Relaxed structures from a DFT study of these cases:
- the reaction Ru(tmm)(CO)3 → C7H5O3Ru* + H* (by C-H scission; Ru(tmm)(CO)3 = tricarbonyl(trimethylenemethane)ruthenium) at a full inhibitor layer of acetic acid (bound by AcOH → C2H3O2* + ½ H2; 7.6 per nm²), less one molecule per cell, on bare Ru(0001)
- tricarbonyl(trimethylenemethane)ruthenium adsorbed on a full inhibitor layer of acetic acid (bound by AcOH → C2H3O2* + ½ H2; 7.6 per nm²), less one molecule per cell, on bare Ru(0001)
- the reaction [C2H3O2]* + Ru(tmm)(CO)3 → [C2H3O2]Ru(tmm)(CO)2* + CO (Ru(tmm)(CO)3 = tricarbonyl(trimethylenemethane)ruthenium) at a full inhibitor layer of acetic acid (bound by AcOH → C2H3O2* + ½ H2; 7.6 per nm²), less one molecule per cell, on bare Ru(0001)
- the reaction Ru(tmm)(CO)3 → Ru(tmm)(CO)2* + CO* (Ru(tmm)(CO)3 = tricarbonyl(trimethylenemethane)ruthenium) at a full inhibitor layer of acetic acid (bound by AcOH → C2H3O2* + ½ H2; 7.6 per nm²), less one molecule per cell, on bare Ru(0001)
- the reaction Ru(tmm)(CO)3 → Ru(tmm)(CO)2* + CO* (Ru(tmm)(CO)3 = tricarbonyl(trimethylenemethane)ruthenium) at a full inhibitor layer of acetic acid (bound by AcOH → C2H3O2* + ½ H2; 7.6 per nm²) on bare Ru(0001)
- the reaction [C2H3O2]* + Ru(tmm)(CO)3 → [C2H3O2]Ru(tmm)(CO)2* + CO (Ru(tmm)(CO)3 = tricarbonyl(trimethylenemethane)ruthenium) at a full inhibitor layer of acetic acid (bound by AcOH → C2H3O2* + ½ H2; 7.6 per nm²) on bare Ru(0001)
- tricarbonyl(trimethylenemethane)ruthenium adsorbed on a full inhibitor layer of acetic acid (bound by AcOH → C2H3O2* + ½ H2; 7.6 per nm²) on bare Ru(0001)
- the reaction Ru(tmm)(CO)3 → C7H5O3Ru* + H* (by C-H scission; Ru(tmm)(CO)3 = tricarbonyl(trimethylenemethane)ruthenium) at a full inhibitor layer of acetic acid (bound by AcOH → C2H3O2* + ½ H2; 7.6 per nm²) on bare Ru(0001)

They can include metastable forms and reference structures, such as a clean host or a free molecule. Learned potentials proposed many of the starting structures, and made any amorphous part.

A slab (C29H39O25Ru101), relaxed in r2SCAN+rVV10 with the first 50 atoms held:
194
Lattice="13.485 0 0 -6.7425 11.6784 0 0 0 32.5" pbc="T T F"
Ru 0 1.557 6
Ru 2.697 1.557 6
Ru 5.394 1.557 6
Ru 8.091 1.557 6
Ru 10.788 1.557 6
Ru -1.349 3.893 6
Ru 1.348 3.893 6
Ru 4.045 3.893 6
Ru 6.742 3.893 6
Ru 9.439 3.893 6
Ru -2.697 6.229 6
Ru 0 6.229 6
Ru 2.697 6.229 6
Ru 5.394 6.229 6
Ru 8.091 6.229 6
Ru -4.046 8.564 6
Ru -1.349 8.564 6
Ru 1.348 8.564 6
Ru 4.045 8.564 6
Ru 6.742 8.564 6
Ru -5.394 10.9 6
Ru -2.697 10.9 6
Ru 0 10.9 6
Ru 2.697 10.9 6
Ru 5.394 10.9 6
Ru 1.348 0.779 8.126
Ru 4.045 0.779 8.126
Ru 6.742 0.779 8.126
Ru 9.439 0.779 8.126
Ru 12.136 0.779 8.126
Ru 0 3.114 8.126
Ru 2.697 3.114 8.126
Ru 5.394 3.114 8.126
Ru 8.091 3.114 8.126
Ru 10.788 3.114 8.126
Ru -1.349 5.45 8.126
Ru 1.348 5.45 8.126
Ru 4.045 5.45 8.126
Ru 6.742 5.45 8.126
Ru 9.439 5.45 8.126
Ru -2.697 7.786 8.126
Ru 0 7.786 8.126
Ru 2.697 7.786 8.126
Ru 5.394 7.786 8.126
Ru 8.091 7.786 8.126
Ru -4.046 10.121 8.126
Ru -1.349 10.121 8.126
Ru 1.348 10.121 8.126
Ru 4.045 10.121 8.126
Ru 6.742 10.121 8.126
Ru 0.003 1.561 10.247
Ru 8.095 1.554 10.249
Ru 4.048 3.892 10.247
Ru 2.688 6.225 10.239
Ru 6.747 8.551 10.215
Ru -5.39 10.904 10.239
Ru -2.691 10.9 10.248
Ru 5.385 10.912 10.239
Ru 2.701 1.555 10.255
Ru 5.398 1.557 10.251
Ru 10.792 1.562 10.259
Ru -1.349 3.896 10.258
Ru 1.349 3.894 10.251
Ru 6.745 3.895 10.255
Ru 9.441 3.892 10.259
Ru -2.709 6.227 10.274
Ru -0.008 6.231 10.254
Ru 5.396 6.231 10.259
Ru 8.095 6.223 10.264
Ru -4.042 8.55 10.255
Ru -1.35 8.561 10.256
Ru 1.349 8.565 10.256
Ru 4.054 8.565 10.256
Ru -0.002 10.893 10.254
Ru 2.697 10.9 10.263
Ru 6.735 10.095 12.241
Ru 1.352 0.743 12.284
Ru 4.071 0.79 12.295
Ru 6.77 0.753 12.276
Ru 9.49 0.792 12.309
Ru 12.142 0.773 12.286
Ru 0.034 3.105 12.291
Ru 2.678 3.119 12.289
Ru 5.387 3.089 12.288
Ru 8.092 3.11 12.283
Ru 10.822 3.139 12.305
Ru -1.363 5.436 12.298
Ru 1.336 5.473 12.284
Ru 4.039 5.453 12.266
Ru 6.682 5.453 12.326
Ru -2.67 7.814 12.346
Ru 0.028 7.769 12.302
Ru 2.735 7.798 12.275
Ru 5.436 7.793 12.293
Ru 8.023 7.857 12.335
Ru -4.055 10.142 12.275
Ru -1.365 10.102 12.294
Ru 1.335 10.14 12.305
Ru 4.045 10.099 12.3
Ru 9.38 5.406 12.368
H 9.333 7.051 13.192
C 7.008 8.668 13.964
H 6.387 9.672 13.977
O 6.926 0.629 14.313
O 12.031 0.698 14.34
O 5.298 2.888 14.349
O 8.101 3.146 14.324
O 4.106 5.475 14.302
O 1.29 5.64 14.335
O 2.927 7.914 14.338
O -4.14 10.286 14.343
O 1.377 0.489 14.367
O 9.79 0.842 14.389
O 4.199 0.933 14.373
O 0.252 3.048 14.354
O 2.491 3.114 14.36
O 11.03 3.296 14.39
O -1.463 5.303 14.359
O 6.343 5.456 14.428
O 0.212 7.604 14.379
O -2.484 7.988 14.415
O 3.984 9.881 14.41
O -1.421 9.962 14.356
O 1.266 10.352 14.393
O 9.122 5.136 14.467
C 10.924 0.798 14.938
C 4.792 1.895 14.934
C 1.371 3.034 14.931
C 5.191 5.435 14.939
C 0.779 6.625 14.933
C 3.36 8.927 14.949
C -4.758 11.215 14.915
C 0.777 11.384 14.929
C 8.555 4.127 14.967
C -1.949 4.305 14.952
C -1.911 8.968 14.956
C 7.008 8.348 15.314
H 8.93 7.347 15.552
C 7.96 7.48 16.03
H 5.783 9.986 16.08
H 7.55 6.517 16.318
C 6.179 9.005 16.342
C 11.007 0.859 16.437
C 4.91 1.871 16.431
C 1.369 2.919 16.428
C 5.02 5.421 16.433
C 0.842 6.584 16.432
C -1.786 8.958 16.449
C 3.064 8.957 16.422
C -4.81 11.15 16.415
C 0.871 11.567 16.417
C 8.401 4.019 16.459
C -1.916 4.349 16.453
H 1.991 9.107 16.509
H 7.657 0.953 16.631
H 11.842 1.499 16.717
H 5.884 2.254 16.723
H 7.341 3.904 16.677
H 4.203 4.745 16.681
H 1.811 6.193 16.741
H 5.383 8.367 16.709
H -0.735 9.072 16.71
H -4.492 10.119 16.686
H 4.781 0.859 16.811
H 2.203 2.305 16.754
H 0.436 2.481 16.775
H 8.894 3.107 16.794
H -0.892 4.186 16.781
H -2.235 5.336 16.79
H 0.064 5.914 16.793
H 4.724 6.42 16.755
H 1.745 11.073 16.826
H -5.79 11.452 16.771
H 4.473 11.539 16.826
H 2.687 0.121 16.863
H 10.082 1.222 16.876
H 4.154 2.523 16.867
H 10.944 3.581 16.891
H 1.49 3.913 16.865
H 0.674 7.56 16.871
H -2.169 8.028 16.858
H 3.293 7.996 16.879
H -2.321 9.809 16.873
H 3.588 9.754 16.939
H -0.023 11.156 16.89
H 8.806 4.879 16.986
H 5.921 5.142 16.966
Ru 7.802 8.855 17.756
C 6.971 7.471 18.614
C -4.032 8.472 18.722
C 7.074 10.211 18.95
O 6.471 6.602 19.175
O -3.147 8.168 19.38
O 6.502 10.932 19.631

A slab (C29H39O25Ru101), relaxed in r2SCAN+rVV10 with the first 50 atoms held:
194
Lattice="13.485 0 0 -6.7425 11.6784 0 0 0 32.5" pbc="T T F"
Ru 0 1.557 6
Ru 2.697 1.557 6
Ru 5.394 1.557 6
Ru 8.091 1.557 6
Ru 10.788 1.557 6
Ru -1.349 3.893 6
Ru 1.348 3.893 6
Ru 4.045 3.893 6
Ru 6.742 3.893 6
Ru 9.439 3.893 6
Ru -2.697 6.229 6
Ru 0 6.229 6
Ru 2.697 6.229 6
Ru 5.394 6.229 6
Ru 8.091 6.229 6
Ru -4.046 8.564 6
Ru -1.349 8.564 6
Ru 1.348 8.564 6
Ru 4.045 8.564 6
Ru 6.742 8.564 6
Ru -5.394 10.9 6
Ru -2.697 10.9 6
Ru 0 10.9 6
Ru 2.697 10.9 6
Ru 5.394 10.9 6
Ru 1.348 0.779 8.126
Ru 4.045 0.779 8.126
Ru 6.742 0.779 8.126
Ru 9.439 0.779 8.126
Ru 12.136 0.779 8.126
Ru 0 3.114 8.126
Ru 2.697 3.114 8.126
Ru 5.394 3.114 8.126
Ru 8.091 3.114 8.126
Ru 10.788 3.114 8.126
Ru -1.349 5.45 8.126
Ru 1.348 5.45 8.126
Ru 4.045 5.45 8.126
Ru 6.742 5.45 8.126
Ru 9.439 5.45 8.126
Ru -2.697 7.786 8.126
Ru 0 7.786 8.126
Ru 2.697 7.786 8.126
Ru 5.394 7.786 8.126
Ru 8.091 7.786 8.126
Ru -4.046 10.121 8.126
Ru -1.349 10.121 8.126
Ru 1.348 10.121 8.126
Ru 4.045 10.121 8.126
Ru 6.742 10.121 8.126
Ru 0.003 1.561 10.246
Ru 4.049 3.891 10.249
Ru 2.689 6.224 10.241
Ru 6.748 8.554 10.217
Ru -5.391 10.903 10.241
Ru -2.691 10.9 10.247
Ru 5.386 10.911 10.241
Ru 2.701 1.556 10.253
Ru 5.399 1.557 10.252
Ru 8.095 1.555 10.251
Ru 10.792 1.562 10.259
Ru -1.349 3.896 10.258
Ru 1.349 3.894 10.251
Ru 6.745 3.893 10.256
Ru 9.44 3.892 10.26
Ru -2.709 6.227 10.275
Ru -0.008 6.231 10.255
Ru 5.395 6.229 10.258
Ru 8.095 6.223 10.264
Ru -4.041 8.55 10.255
Ru -1.35 8.562 10.255
Ru 1.349 8.565 10.255
Ru 4.052 8.566 10.254
Ru -0.001 10.894 10.254
Ru 2.697 10.9 10.263
Ru 6.742 10.094 12.247
Ru 1.352 0.745 12.281
Ru 4.071 0.79 12.291
Ru 6.772 0.753 12.278
Ru 9.49 0.792 12.309
Ru 12.143 0.773 12.285
Ru 0.033 3.106 12.291
Ru 2.677 3.119 12.289
Ru 5.388 3.088 12.292
Ru 8.092 3.111 12.287
Ru 10.821 3.138 12.304
Ru -1.363 5.435 12.299
Ru 1.336 5.473 12.286
Ru 4.038 5.451 12.271
Ru 6.682 5.453 12.321
Ru -2.668 7.815 12.345
Ru 0.028 7.769 12.3
Ru 2.734 7.798 12.275
Ru 5.433 7.788 12.282
Ru 8.021 7.855 12.334
Ru -4.055 10.142 12.277
Ru -1.364 10.103 12.292
Ru 1.336 10.139 12.303
Ru 4.043 10.099 12.299
Ru 9.38 5.406 12.369
H 9.338 7.054 13.189
C 7.009 8.649 13.976
H 6.243 9.531 13.955
O 6.932 0.623 14.318
O 12.032 0.696 14.339
O 8.096 3.153 14.332
O 4.115 5.484 14.313
O 1.288 5.642 14.338
O 2.923 7.915 14.339
O -4.141 10.291 14.348
O 1.367 0.489 14.359
O 9.791 0.84 14.389
O 4.195 0.928 14.364
O 5.298 2.882 14.358
O 0.249 3.051 14.354
O 2.489 3.112 14.36
O 11.025 3.294 14.386
O -1.467 5.302 14.362
O 6.354 5.488 14.418
O 0.209 7.606 14.376
O -2.474 7.992 14.412
O 3.987 9.878 14.414
O -1.418 9.969 14.354
O 1.27 10.345 14.39
O 9.118 5.143 14.471
C 10.926 0.797 14.938
C 4.793 1.882 14.933
C 1.369 3.037 14.93
C 5.205 5.475 14.94
C 0.771 6.626 14.933
C -4.772 11.216 14.913
C 0.784 11.376 14.93
C 8.54 4.14 14.973
C -1.961 4.306 14.952
C 3.365 8.922 14.953
C -1.91 8.977 14.954
C 7.071 8.338 15.324
H 9.076 7.508 15.545
C 8.101 7.552 16.03
H 5.722 9.856 16.12
H 7.779 6.552 16.3
C 11.012 0.862 16.436
C 4.911 1.826 16.43
C 1.366 2.932 16.429
C 5.08 5.45 16.437
C 0.815 6.585 16.433
C 3.093 8.938 16.43
C 6.197 8.907 16.368
C -1.801 8.977 16.448
C -4.858 11.148 16.412
C 0.887 11.548 16.418
C 8.348 4.06 16.463
C -1.947 4.348 16.453
H 2.021 9.082 16.541
H 7.653 0.933 16.644
H 11.836 1.517 16.712
H 5.883 2.211 16.733
H 7.278 4.094 16.663
H 4.158 5.945 16.734
H 5.458 8.196 16.727
H -0.749 9.044 16.719
H -4.496 10.131 16.682
H -5.864 11.403 16.733
H 4.794 0.803 16.781
H 2.204 2.327 16.76
H 0.436 2.489 16.777
H 8.715 3.096 16.816
H -0.932 4.157 16.798
H 5.019 4.411 16.759
H -2.246 5.342 16.786
H 0.012 5.939 16.784
H 1.767 6.168 16.758
H 1.777 11.07 16.81
H 4.495 11.547 16.826
H 2.588 0.156 16.884
H 10.082 1.214 16.877
H 4.143 2.454 16.881
H 10.884 3.595 16.878
H 1.48 3.929 16.858
H 5.936 5.909 16.92
H 0.67 7.568 16.867
H 3.341 7.975 16.872
H -2.231 8.07 16.864
H 3.623 9.732 16.945
H -2.299 9.859 16.855
H 0.009 11.111 16.897
H 8.846 4.867 16.992
Ru 7.834 8.885 17.777
C 7.123 7.452 18.664
C -3.986 8.655 18.767
C 6.991 10.192 18.949
O 6.707 6.56 19.256
O -3.092 8.448 19.451
O 6.358 10.884 19.605

A slab (C29H39O25Ru101), relaxed in r2SCAN+rVV10 with the first 50 atoms held:
194
Lattice="13.485 0 0 -6.7425 11.6784 0 0 0 32.5" pbc="T T F"
Ru 0 1.557 6
Ru 2.697 1.557 6
Ru 5.394 1.557 6
Ru 8.091 1.557 6
Ru 10.788 1.557 6
Ru -1.349 3.893 6
Ru 1.348 3.893 6
Ru 4.045 3.893 6
Ru 6.742 3.893 6
Ru 9.439 3.893 6
Ru -2.697 6.229 6
Ru 0 6.229 6
Ru 2.697 6.229 6
Ru 5.394 6.229 6
Ru 8.091 6.229 6
Ru -4.046 8.564 6
Ru -1.349 8.564 6
Ru 1.348 8.564 6
Ru 4.045 8.564 6
Ru 6.742 8.564 6
Ru -5.394 10.9 6
Ru -2.697 10.9 6
Ru 0 10.9 6
Ru 2.697 10.9 6
Ru 5.394 10.9 6
Ru 1.348 0.779 8.126
Ru 4.045 0.779 8.126
Ru 6.742 0.779 8.126
Ru 9.439 0.779 8.126
Ru 12.136 0.779 8.126
Ru 0 3.114 8.126
Ru 2.697 3.114 8.126
Ru 5.394 3.114 8.126
Ru 8.091 3.114 8.126
Ru 10.788 3.114 8.126
Ru -1.349 5.45 8.126
Ru 1.348 5.45 8.126
Ru 4.045 5.45 8.126
Ru 6.742 5.45 8.126
Ru 9.439 5.45 8.126
Ru -2.697 7.786 8.126
Ru 0 7.786 8.126
Ru 2.697 7.786 8.126
Ru 5.394 7.786 8.126
Ru 8.091 7.786 8.126
Ru -4.046 10.121 8.126
Ru -1.349 10.121 8.126
Ru 1.348 10.121 8.126
Ru 4.045 10.121 8.126
Ru 6.742 10.121 8.126
Ru 0.003 1.566 10.248
Ru 6.745 3.886 10.244
Ru 8.092 6.235 10.246
Ru 6.738 8.559 10.244
Ru -5.393 10.901 10.247
Ru 5.392 10.906 10.245
Ru 8.089 1.549 10.255
Ru 2.704 1.559 10.261
Ru 5.396 1.558 10.263
Ru 10.789 1.562 10.26
Ru -1.349 3.893 10.26
Ru 1.349 3.898 10.257
Ru 4.05 3.891 10.253
Ru 9.441 3.889 10.259
Ru -2.703 6.227 10.253
Ru 0 6.232 10.258
Ru 2.696 6.225 10.254
Ru 5.38 6.228 10.252
Ru -4.043 8.555 10.262
Ru -1.349 8.564 10.263
Ru 1.355 8.562 10.259
Ru 4.054 8.556 10.26
Ru -2.698 10.898 10.263
Ru -0.007 10.896 10.262
Ru 2.697 10.898 10.259
Ru 6.718 5.444 12.243
Ru 6.73 10.117 12.245
Ru 6.766 0.747 12.303
Ru 1.351 0.751 12.283
Ru 4.065 0.795 12.317
Ru 9.483 0.783 12.308
Ru 12.134 0.783 12.288
Ru 0.032 3.116 12.3
Ru 2.675 3.137 12.297
Ru 5.386 3.112 12.306
Ru 8.09 3.11 12.281
Ru 10.805 3.148 12.309
Ru -1.373 5.447 12.289
Ru 4.055 5.445 12.277
Ru 9.376 5.45 12.303
Ru 1.347 5.486 12.305
Ru -2.7 7.787 12.297
Ru 0.025 7.773 12.301
Ru 2.749 7.799 12.3
Ru 5.454 7.757 12.303
Ru 8.065 7.795 12.281
Ru -4.09 10.129 12.285
Ru -1.384 10.091 12.315
Ru 1.332 10.135 12.3
Ru 4.063 10.098 12.283
O 1.3 0.498 14.338
O 11.994 0.766 14.339
O 8.079 3.257 14.323
O -1.489 5.344 14.344
O 6.418 7.816 14.263
O -2.698 7.937 14.34
O 4.125 9.894 14.346
O -4.487 10.152 14.339
O 6.903 0.559 14.354
O 9.75 0.828 14.37
O 4.171 0.981 14.389
O 5.278 2.938 14.356
O 0.234 3.093 14.363
O 2.473 3.173 14.361
O 10.926 3.378 14.392
O 8.882 5.358 14.371
O 1.33 5.721 14.378
O 0.157 7.632 14.357
O 2.983 7.969 14.372
O -1.588 9.891 14.379
O 1.25 10.278 14.368
C 10.881 0.821 14.932
C 1.353 3.087 14.942
C 8.395 4.318 14.923
C -2.021 4.376 14.949
H 5.778 5.174 14.94
H 4.393 6.258 14.88
C 0.786 6.712 14.945
C -2.194 8.932 14.935
C 3.584 8.923 14.943
C -5.077 11.116 14.914
C 0.689 11.253 14.941
C 4.732 1.962 14.951
C 5.311 6.036 15.431
C 6.246 7.214 15.4
C 10.918 0.865 16.43
C 4.781 2.006 16.448
C 1.376 2.966 16.436
C 8.134 4.334 16.395
C -2.024 4.459 16.446
C 0.88 6.805 16.439
O 6.843 7.613 16.421
C 3.71 8.886 16.431
C -2.34 8.952 16.426
C -5.4 10.953 16.365
C 0.626 11.256 16.438
H 5.066 5.752 16.452
H 7.686 9.949 16.524
H 7.084 4.089 16.559
H 0.624 0.028 16.68
H 2.028 2.139 16.713
H -2.511 5.39 16.743
H 0.959 7.85 16.735
H -3.325 8.565 16.682
H 4.698 9.24 16.722
H -0.415 11.348 16.743
H 7.907 0.446 16.819
H 10.043 1.384 16.817
H 11.832 1.354 16.761
H 5.826 2.015 16.761
H 0.378 2.789 16.826
H 4.329 2.932 16.8
H -0.993 4.492 16.797
H 8.359 5.298 16.837
H 1.735 6.242 16.808
H 3.55 7.881 16.813
H -2.21 9.958 16.817
H 4.175 11.523 16.816
H 4.273 1.149 16.887
H 8.719 3.546 16.871
H 10.955 3.612 16.896
H 1.792 3.877 16.87
H -0.031 6.396 16.879
H -1.585 8.298 16.868
H 2.968 9.547 16.879
H 1.045 10.344 16.853
H -4.487 11.049 16.956
H -3.948 6.892 18.046
H -4.699 9.217 18.374
Ru 6.746 7.21 18.631
C 5.971 5.51 18.687
O 5.516 4.462 18.871
C 8.91 6.597 18.881
C 5.162 8.112 19.065
C 8.168 8.883 19.196
H 9.053 5.592 19.26
O 4.238 8.646 19.507
C 8.433 7.606 19.767
H 7.727 9.654 19.816
C 7.42 7.148 20.683
H 7.508 6.148 21.092
H 6.946 7.873 21.333
O 3.198 8.337 24.712
C 2.195 8.162 25.193

A slab (C28H39O24Ru101), relaxed in r2SCAN+rVV10 with the first 50 atoms held:
192
Lattice="13.485 0 0 -6.7425 11.6784 0 0 0 32.5" pbc="T T F"
Ru 0 1.557 6
Ru 2.697 1.557 6
Ru 5.394 1.557 6
Ru 8.091 1.557 6
Ru 10.788 1.557 6
Ru -1.349 3.893 6
Ru 1.348 3.893 6
Ru 4.045 3.893 6
Ru 6.742 3.893 6
Ru 9.439 3.893 6
Ru -2.697 6.229 6
Ru 0 6.229 6
Ru 2.697 6.229 6
Ru 5.394 6.229 6
Ru 8.091 6.229 6
Ru -4.046 8.564 6
Ru -1.349 8.564 6
Ru 1.348 8.564 6
Ru 4.045 8.564 6
Ru 6.742 8.564 6
Ru -5.394 10.9 6
Ru -2.697 10.9 6
Ru 0 10.9 6
Ru 2.697 10.9 6
Ru 5.394 10.9 6
Ru 1.348 0.779 8.126
Ru 4.045 0.779 8.126
Ru 6.742 0.779 8.126
Ru 9.439 0.779 8.126
Ru 12.136 0.779 8.126
Ru 0 3.114 8.126
Ru 2.697 3.114 8.126
Ru 5.394 3.114 8.126
Ru 8.091 3.114 8.126
Ru 10.788 3.114 8.126
Ru -1.349 5.45 8.126
Ru 1.348 5.45 8.126
Ru 4.045 5.45 8.126
Ru 6.742 5.45 8.126
Ru 9.439 5.45 8.126
Ru -2.697 7.786 8.126
Ru 0 7.786 8.126
Ru 2.697 7.786 8.126
Ru 5.394 7.786 8.126
Ru 8.091 7.786 8.126
Ru -4.046 10.121 8.126
Ru -1.349 10.121 8.126
Ru 1.348 10.121 8.126
Ru 4.045 10.121 8.126
Ru 6.742 10.121 8.126
Ru 0.004 1.566 10.248
Ru 6.746 3.885 10.245
Ru -2.7 6.227 10.249
Ru 8.092 6.236 10.243
Ru 6.739 8.559 10.245
Ru -5.394 10.901 10.249
Ru 5.392 10.905 10.245
Ru 8.09 1.55 10.258
Ru 2.704 1.557 10.263
Ru 5.396 1.557 10.263
Ru 10.788 1.561 10.26
Ru -1.349 3.892 10.26
Ru 1.348 3.898 10.257
Ru 4.05 3.891 10.252
Ru 9.44 3.887 10.258
Ru 0 6.232 10.257
Ru 2.696 6.224 10.252
Ru 5.378 6.227 10.251
Ru -4.044 8.555 10.262
Ru -1.348 8.566 10.262
Ru 1.354 8.562 10.257
Ru 4.054 8.557 10.261
Ru -2.697 10.899 10.264
Ru -0.007 10.897 10.262
Ru 2.698 10.899 10.259
Ru 6.716 5.444 12.24
Ru 6.728 10.118 12.248
Ru 1.35 0.748 12.289
Ru 6.766 0.749 12.306
Ru 4.067 0.796 12.321
Ru 9.483 0.784 12.312
Ru 12.134 0.782 12.285
Ru 0.031 3.116 12.3
Ru 2.675 3.136 12.298
Ru 5.386 3.114 12.302
Ru 8.089 3.113 12.288
Ru 10.803 3.148 12.308
Ru -1.372 5.446 12.287
Ru 4.051 5.445 12.275
Ru 1.347 5.485 12.303
Ru 9.38 5.451 12.291
Ru -2.699 7.786 12.294
Ru 0.025 7.773 12.3
Ru 2.747 7.797 12.298
Ru 5.45 7.756 12.303
Ru 8.059 7.795 12.285
Ru -4.088 10.129 12.284
Ru -1.383 10.092 12.316
Ru 1.333 10.135 12.297
Ru 4.062 10.097 12.284
O 6.509 7.783 14.228
O 12.001 0.763 14.33
O 8.07 3.294 14.341
O -1.489 5.342 14.345
O 8.904 5.385 14.344
O -2.691 7.931 14.336
O 4.115 9.89 14.347
O -4.444 10.157 14.338
O 1.315 0.488 14.353
O 6.904 0.557 14.362
O 9.757 0.829 14.378
O 4.181 0.994 14.401
O 5.28 2.957 14.351
O 0.233 3.087 14.363
O 2.471 3.171 14.362
O 10.923 3.378 14.39
O 1.325 5.714 14.376
O 0.155 7.627 14.356
O 2.968 7.968 14.37
O -1.581 9.884 14.38
O 1.246 10.274 14.362
C 10.892 0.825 14.932
C 1.351 3.082 14.943
C -2.023 4.375 14.948
C 8.404 4.362 14.914
H 5.702 5.263 14.875
C 0.775 6.7 14.945
C -2.184 8.921 14.934
C 3.539 8.938 14.943
C -5.01 11.125 14.929
C 0.677 11.241 14.941
C 4.739 1.983 14.952
H 4.389 6.395 15.13
C 6.354 7.234 15.396
C 5.372 6.099 15.505
C 10.957 0.882 16.428
C 4.804 2.044 16.449
C 1.372 2.962 16.437
C 8.169 4.441 16.388
C -2.022 4.451 16.446
C 0.843 6.773 16.441
O 7.008 7.636 16.377
C -2.325 8.927 16.425
C 3.597 8.944 16.435
C -5.223 10.994 16.404
C 0.606 11.214 16.438
H 5.289 5.752 16.532
H 7.106 4.304 16.59
H -5.462 9.956 16.642
H 11.83 1.457 16.73
H 5.854 2.065 16.744
H 2.078 2.184 16.722
H -3.347 8.646 16.675
H 4.632 9.08 16.749
H -6.019 11.657 16.733
H 8.038 0.279 16.841
H 10.049 1.319 16.839
H 0.386 2.713 16.819
H 4.344 2.973 16.789
H -0.991 4.416 16.796
H -2.451 5.407 16.751
H 8.485 5.407 16.768
H 1.723 6.253 16.816
H 0.856 7.814 16.758
H -1.649 8.181 16.847
H 3.022 9.789 16.814
H -2.085 9.904 16.839
H 0.861 10.229 16.82
H -0.4 11.482 16.753
H 4.339 11.552 16.822
H 4.307 1.191 16.907
H 8.697 3.628 16.887
H 10.91 3.63 16.891
H 1.715 3.903 16.872
H -0.048 6.303 16.858
H 3.208 8.022 16.852
H -4.298 11.256 16.925
H -3.953 7.529 18.487
Ru 6.678 7.675 18.618
C 6.17 9.48 18.615
C 4.948 6.966 18.726
H 8.421 5.34 18.783
O 5.857 10.575 18.809
O 3.906 6.508 18.929
C 8.84 7.96 19.202
C 7.717 5.824 19.444
H -4.396 8.945 19.577
H 7.06 5.168 20.003
C 8.077 7.076 20.02
C 7.012 7.71 20.75
H 7.177 8.704 21.151
H 6.338 7.087 21.324
